Relaxed structures from a DFT study of these cases:
- H2 adsorbed on Cu2O(100) with 5.6 bridging OH per nm² (a model of copper's native oxide), carrying the product of O-H* + Ru(PhEt)(Et-chd) → O-Ru(PhEt)(Et-chd·H)*
- the reaction Ru(PhEt)(Et-chd·H)* + H2 → Ru(Et-chd·H)(H2)* + PhEt on Cu2O(100) with 5.6 bridging OH per nm² (a model of copper's native oxide), carrying the product of O-H* + Ru(PhEt)(Et-chd) → O-Ru(PhEt)(Et-chd·H)*
- the reaction Ru(PhEt)(Et-chd·H)* + H2 → RuH(PhEt)* + Et-chd·H2 on Cu2O(100) with 5.6 bridging OH per nm² (a model of copper's native oxide), carrying the product of O-H* + Ru(PhEt)(Et-chd) → O-Ru(PhEt)(Et-chd·H)*
- the reaction Ru(PhEt)(Et-chd·H)* + H2 → RuH(PhEt)(Et-chd·H)* + H* (with that H on an atom that held the fragment) on Cu2O(100) with 5.6 bridging OH per nm² (a model of copper's native oxide), carrying the product of O-H* + Ru(PhEt)(Et-chd) → O-Ru(PhEt)(Et-chd·H)*

They can include metastable forms and reference structures, such as a clean host or a free molecule. Learned potentials proposed many of the starting structures, and made any amorphous part.

A slab (C16Cu64H38O40Ru), relaxed in r2SCAN+rVV10 with the first 56 atoms held:
159
Lattice="11.9648 0 0 0 11.9648 0 0 0 30" pbc="T T F"
H 2.984 0.804 6.008
H 8.967 0.816 6.012
H 5.975 3.802 6.002
H 11.955 3.81 6.005
H 2.991 6.791 6.003
H 8.97 6.787 6
H -0.001 9.783 6.015
H 5.982 9.79 6.003
O 5.976 2.989 6.521
O 11.957 2.994 6.521
O 2.989 5.976 6.522
O 8.971 5.975 6.521
O 5.98 8.975 6.521
O 11.962 8.967 6.53
O 2.984 11.954 6.526
O 8.966 11.963 6.525
Cu 1.565 0.014 7.71
Cu 4.402 0.014 7.711
Cu 7.549 0.019 7.712
Cu 10.384 0.017 7.71
Cu 1.411 3.013 7.706
Cu 4.558 3.011 7.706
Cu 7.394 3.013 7.707
Cu 10.54 3.014 7.707
Cu 1.57 6.001 7.706
Cu 4.406 5.999 7.708
Cu 7.552 5.999 7.706
Cu 10.388 6.001 7.708
Cu 1.416 8.988 7.714
Cu 4.563 8.997 7.706
Cu 7.397 8.995 7.708
Cu 10.542 8.988 7.713
O 5.975 0.001 8.656
O 2.984 2.988 8.651
O 8.967 2.99 8.653
O 5.98 5.982 8.652
O 11.962 5.983 8.652
O 2.992 8.972 8.655
O 8.968 8.971 8.656
O 11.957 11.963 8.655
Cu 2.983 1.487 9.714
Cu 5.978 1.505 9.71
Cu 8.969 1.488 9.714
Cu 11.958 1.503 9.708
Cu 2.985 4.491 9.708
Cu 5.98 4.481 9.716
Cu 8.97 4.493 9.71
Cu 11.96 4.482 9.714
Cu 2.989 7.469 9.715
Cu 5.978 7.486 9.708
Cu 8.969 7.469 9.718
Cu 11.961 7.485 9.71
Cu 2.986 10.476 9.71
Cu 5.977 10.464 9.718
Cu 8.969 10.476 9.71
Cu 11.958 10.46 9.715
O 3.034 0.002 10.799
O 0.013 2.99 10.788
O 5.975 2.989 10.778
O 3.101 5.978 10.786
O 8.975 5.974 10.793
O 5.992 8.971 10.796
O 11.91 8.97 10.787
O 8.832 11.961 10.788
Cu 1.457 0.018 11.759
Cu 10.463 2.939 11.836
Cu 1.53 3.05 11.835
Cu 7.458 2.954 11.843
Cu 10.53 5.947 11.785
Cu 1.597 5.988 11.834
Cu 1.472 8.977 11.81
Cu 10.359 11.951 11.806
Cu 4.512 3.04 11.87
Cu 4.571 6.049 11.903
Cu 7.525 6.049 11.926
Cu 7.456 8.939 11.905
Cu 4.501 8.986 11.872
Cu 10.419 8.97 11.87
Cu 4.476 11.879 11.957
Cu 7.4 11.853 11.953
O 11.896 0.01 12.803
O 8.949 2.894 12.892
O 3.027 3.127 12.925
O 0.074 5.948 12.854
O 2.966 9.023 12.878
O 6.046 6.123 13.014
O 8.943 8.914 12.976
O 5.941 11.76 13.08
Cu 2.707 10.645 13.724
Cu 2.744 1.536 13.779
Cu 11.92 1.569 13.789
Cu 0.082 4.364 13.796
Cu 6.021 4.465 13.807
Cu 9.216 4.452 13.809
Cu 9.333 7.284 13.753
Cu 0.099 7.546 13.781
Cu 11.935 10.401 13.772
Cu 8.992 1.344 13.877
Cu 5.993 1.452 13.868
Cu 3.02 4.672 13.92
Cu 2.969 7.451 13.852
Cu 9.022 10.518 13.882
Cu 5.7 7.62 14.059
Cu 5.802 10.263 14.175
O 2.274 0.112 14.844
O 6.017 2.98 14.917
O 9.553 5.859 14.948
O 11.951 2.969 15.015
O 0.055 8.976 14.968
O 2.908 6.079 15.115
O 9.041 11.922 15.1
H 10.481 5.788 15.215
O 5.453 8.899 15.326
H 6.834 2.969 15.432
H 0.902 9.021 15.433
H 0.814 2.92 15.509
H 7.594 6.863 15.479
H 9.896 11.938 15.548
H 2.817 0.093 15.64
H 3.714 6.179 15.641
H 3.138 9.304 15.709
H 9.062 8.919 15.766
H 4.444 11.179 15.907
H 5.739 5.501 16.35
C 7.343 6.953 16.53
H 10.075 7.772 16.588
H 6.936 11.291 16.558
C 9.309 8.533 16.766
C 3.153 9.631 16.756
C 4.099 10.842 16.893
H 5.478 1.301 16.976
C 6.244 6.201 17.009
H 2.127 9.91 17.046
H 10.796 10.029 17.093
C 8.093 7.853 17.32
Ru 5.784 8.365 17.354
H 3.594 11.692 17.378
H 3.116 7.587 17.537
C 3.665 8.524 17.641
C 9.905 9.653 17.6
C 6.501 11.426 17.557
C 6.165 0.942 17.746
H 7.075 1.543 17.675
C 5.317 10.512 17.716
H 9.207 10.482 17.721
H 7.27 11.134 18.279
C 5.831 6.378 18.353
C 7.587 8.079 18.618
H 10.21 9.307 18.591
H 5.711 1.127 18.723
H 4.986 5.828 18.75
C 5.12 9.762 18.885
C 3.792 9.068 19.062
C 6.523 7.296 19.16
H 8.044 8.834 19.246
H 2.97 9.735 19.374
H 5.824 9.86 19.708
H 3.869 8.27 19.805
H 6.186 7.482 20.172
